Relaxed structures: Be4Cu8Sn4PS15

A second P atom was put on S sites at different distances from the first, in P-doped BeCu2SnS4. All runs used one cell of 32 atoms, in which the atoms and the lattice relaxed.

Be4Cu8Sn4PS15 (Cm), relaxed in r2SCAN:
{"group": "Cm", "cell": {"a": 22.753, "b": 7.365, "c": 7.415, "beta": 109.01}, "sites": [["Be", "2a", 0.0011, 0, 0.0015], ["Be", "2a", 0.2486, 0.5, 0.2456], ["Be", "2a", 0.2491, 0, 0.7522], ["Be", "2a", 0.4992, 0, 0.4983], ["Cu", "4b", 0.1249, 0.2511, 0.8739], ["Cu", "4b", 0.1262, 0.2523, 0.373], ["Cu", "4b", 0.374, 0.2476, 0.6238], ["Cu", "4b", 0.3747, 0.2472, 0.1241], ["P", "2a", 0.3158, 0, 0.6027], ["S", "2a", 0.0615, 0.5, 0.7849], ["S", "2a", 0.0619, 0.5, 0.3362], ["S", "2a", 0.0628, 0, 0.8369], ["S", "2a", 0.0643, 0, 0.2865], ["S", "2a", 0.3106, 0, 0.0374], ["S", "2a", 0.3127, 0.5, 0.0879], ["S", "2a", 0.3129, 0.5, 0.5376], ["S", "4b", 0.1861, 0.2264, 0.6856], ["S", "4b", 0.1873, 0.2752, 0.1836], ["S", "4b", 0.4372, 0.2269, 0.4359], ["S", "4b", 0.4377, 0.2777, 0.9391], ["Sn", "2a", 0.0014, 0, 0.498], ["Sn", "2a", 0.2498, 0.5, 0.7517], ["Sn", "2a", 0.253, 0, 0.2656], ["Sn", "2a", 0.4996, 0, 0.9987]]}

Be4Cu8Sn4PS15 (Cm), relaxed in PBEsol:
{"group": "Cm", "cell": {"a": 22.521, "b": 7.321, "c": 7.375, "beta": 109.11}, "sites": [["Be", "2a", 0.0009, 0.5, 0.4997], ["Be", "2a", 0.2513, 0, 0.7488], ["Be", "2a", 0.2514, 0.5, 0.255], ["Be", "2a", 0.4989, 0.5, 0.9994], ["Cu", "4b", 0.1251, 0.2506, 0.875], ["Cu", "4b", 0.1255, 0.2527, 0.375], ["Cu", "4b", 0.3739, 0.2475, 0.1205], ["Cu", "4b", 0.3754, 0.2488, 0.6242], ["P", "2a", 0.1833, 0.5, 0.9727], ["S", "2a", 0.1865, 0, 0.464], ["S", "2a", 0.1866, 0, 0.9094], ["S", "2a", 0.1887, 0.5, 0.4135], ["S", "2a", 0.4347, 0.5, 0.1542], ["S", "2a", 0.4365, 0.5, 0.7125], ["S", "2a", 0.4372, 0, 0.2134], ["S", "2a", 0.4378, 0, 0.659], ["S", "4b", 0.0633, 0.2201, 0.0651], ["S", "4b", 0.0638, 0.275, 0.5623], ["S", "4b", 0.3135, 0.2232, 0.8095], ["S", "4b", 0.3149, 0.2756, 0.3143], ["Sn", "2a", 0.0005, 0.5, 0.9996], ["Sn", "2a", 0.2468, 0.5, 0.7602], ["Sn", "2a", 0.2502, 0, 0.2524], ["Sn", "2a", 0.4985, 0.5, 0.4944]]}

Be2Cu4Sn2PS7 (Imm2), close pair, relaxed in r2SCAN:
{"group": "Imm2", "cell": {"a": 7.322, "b": 7.405, "c": 21.693}, "sites": [["Be", "2a", 0, 0, 0.0025], ["Be", "2a", 0, 0, 0.4986], ["Be", "2b", 0, 0.5, 0.2453], ["Be", "2b", 0, 0.5, 0.7482], ["Cu", "8e", 0.2432, 0.2513, 0.3737], ["Cu", "8e", 0.2463, 0.253, 0.6257], ["P", "4d", 0, 0.2871, 0.3134], ["S", "4c", 0.2199, 0, 0.9386], ["S", "4c", 0.2248, 0.5, 0.6877], ["S", "4c", 0.2288, 0, 0.4371], ["S", "4c", 0.2294, 0.5, 0.1848], ["S", "4d", 0, 0.2241, 0.0644], ["S", "4d", 0, 0.2247, 0.5607], ["S", "4d", 0, 0.2748, 0.8135], ["Sn", "2a", 0, 0, 0.2554], ["Sn", "2a", 0, 0, 0.75], ["Sn", "2b", 0, 0.5, 0.0025], ["Sn", "2b", 0, 0.5, 0.4992]]}

Be2Cu4Sn2PS7 (Imm2), close pair, relaxed in PBEsol:
{"group": "Imm2", "cell": {"a": 7.27, "b": 7.356, "c": 21.496}, "sites": [["Be", "2a", 0, 0, 0.2441], ["Be", "2a", 0, 0, 0.7485], ["Be", "2b", 0, 0.5, 0.0027], ["Be", "2b", 0, 0.5, 0.4985], ["Cu", "8e", 0.245, 0.2484, 0.3745], ["Cu", "8e", 0.246, 0.2467, 0.6254], ["P", "4d", 0, 0.2088, 0.3142], ["S", "4c", 0.2173, 0.5, 0.9377], ["S", "4c", 0.2238, 0, 0.6872], ["S", "4c", 0.2268, 0.5, 0.436], ["S", "4c", 0.2281, 0, 0.1837], ["S", "4d", 0, 0.223, 0.8141], ["S", "4d", 0, 0.2772, 0.5614], ["S", "4d", 0, 0.2782, 0.0653], ["Sn", "2a", 0, 0, 0.0026], ["Sn", "2a", 0, 0, 0.4989], ["Sn", "2b", 0, 0.5, 0.256], ["Sn", "2b", 0, 0.5, 0.7501]]}

Be2Cu4Sn2PS7 (Ima2), middle pair, relaxed in r2SCAN:
{"group": "Ima2", "cell": {"a": 7.296, "b": 7.438, "c": 21.682}, "sites": [["Be", "4b", 0.25, 0.2483, 0.7503], ["Be", "4b", 0.25, 0.7452, 0.9978], ["Cu", "4a", 0, 0, 0.1243], ["Cu", "4a", 0, 0, 0.3747], ["Cu", "4a", 0, 0, 0.624], ["Cu", "4a", 0, 0, 0.8775], ["P", "4b", 0.25, 0.5352, 0.5642], ["S", "4b", 0.25, 0.0251, 0.3116], ["S", "4b", 0.25, 0.0268, 0.8135], ["S", "4b", 0.25, 0.5235, 0.0606], ["S", "8c", 0.0233, 0.7467, 0.9361], ["S", "8c", 0.025, 0.247, 0.6878], ["Sn", "4b", 0.25, 0.2408, 0.0023], ["Sn", "4b", 0.25, 0.7472, 0.2514]]}

Be2Cu4Sn2PS7 (Ima2), middle pair, relaxed in PBEsol:
{"group": "Ima2", "cell": {"a": 7.257, "b": 7.392, "c": 21.443}, "sites": [["Be", "4b", 0.25, 0.2479, 0.7503], ["Be", "4b", 0.25, 0.7443, 0.9975], ["Cu", "4a", 0, 0, 0.1257], ["Cu", "4a", 0, 0, 0.3742], ["Cu", "4a", 0, 0, 0.624], ["Cu", "4a", 0, 0, 0.8773], ["P", "4b", 0.25, 0.5384, 0.5651], ["S", "4b", 0.25, 0.0272, 0.3122], ["S", "4b", 0.25, 0.0291, 0.8145], ["S", "4b", 0.25, 0.5252, 0.0612], ["S", "8c", 0.0248, 0.7465, 0.9353], ["S", "8c", 0.0271, 0.2467, 0.6867], ["Sn", "4b", 0.25, 0.2391, 0.0026], ["Sn", "4b", 0.25, 0.7467, 0.2513]]}

Be2Cu4Sn2PS7 (Cm), far pair, relaxed in r2SCAN:
{"group": "Cm", "cell": {"a": 7.432, "b": 7.317, "c": 10.823, "beta": 90.11}, "sites": [["Be", "2a", 0.0006, 0, 0.0006], ["Be", "2a", 0.4998, 0, 0.4959], ["Cu", "4b", 0.2509, 0.2494, 0.7467], ["Cu", "4b", 0.2534, 0.2488, 0.2523], ["P", "2a", 0.2136, 0.5, 0.6315], ["S", "2a", 0.2275, 0, 0.1242], ["S", "2a", 0.2728, 0, 0.6213], ["S", "2a", 0.2793, 0.5, 0.1261], ["S", "4b", 0.0001, 0.2249, 0.8754], ["S", "4b", 0.0041, 0.2734, 0.3723], ["Sn", "2a", 0.0043, 0.5, 0.0023], ["Sn", "2a", 0.4852, 0.5, 0.5048]]}

Be2Cu4Sn2PS7 (Cm), far pair, relaxed in PBEsol:
{"group": "Cm", "cell": {"a": 7.388, "b": 7.268, "c": 10.713, "beta": 90.12}, "sites": [["Be", "2a", 0.001, 0, 0.0006], ["Be", "2a", 0.4984, 0, 0.4952], ["Cu", "4b", 0.2509, 0.2473, 0.7485], ["Cu", "4b", 0.2537, 0.2488, 0.2516], ["P", "2a", 0.2107, 0.5, 0.6335], ["S", "2a", 0.2258, 0, 0.1255], ["S", "2a", 0.2744, 0, 0.6219], ["S", "2a", 0.2822, 0.5, 0.1278], ["S", "4b", 0.0001, 0.2229, 0.8732], ["S", "4b", 0.0045, 0.2751, 0.3708], ["Sn", "2a", 0.0052, 0.5, 0.0024], ["Sn", "2a", 0.4837, 0.5, 0.505]]}
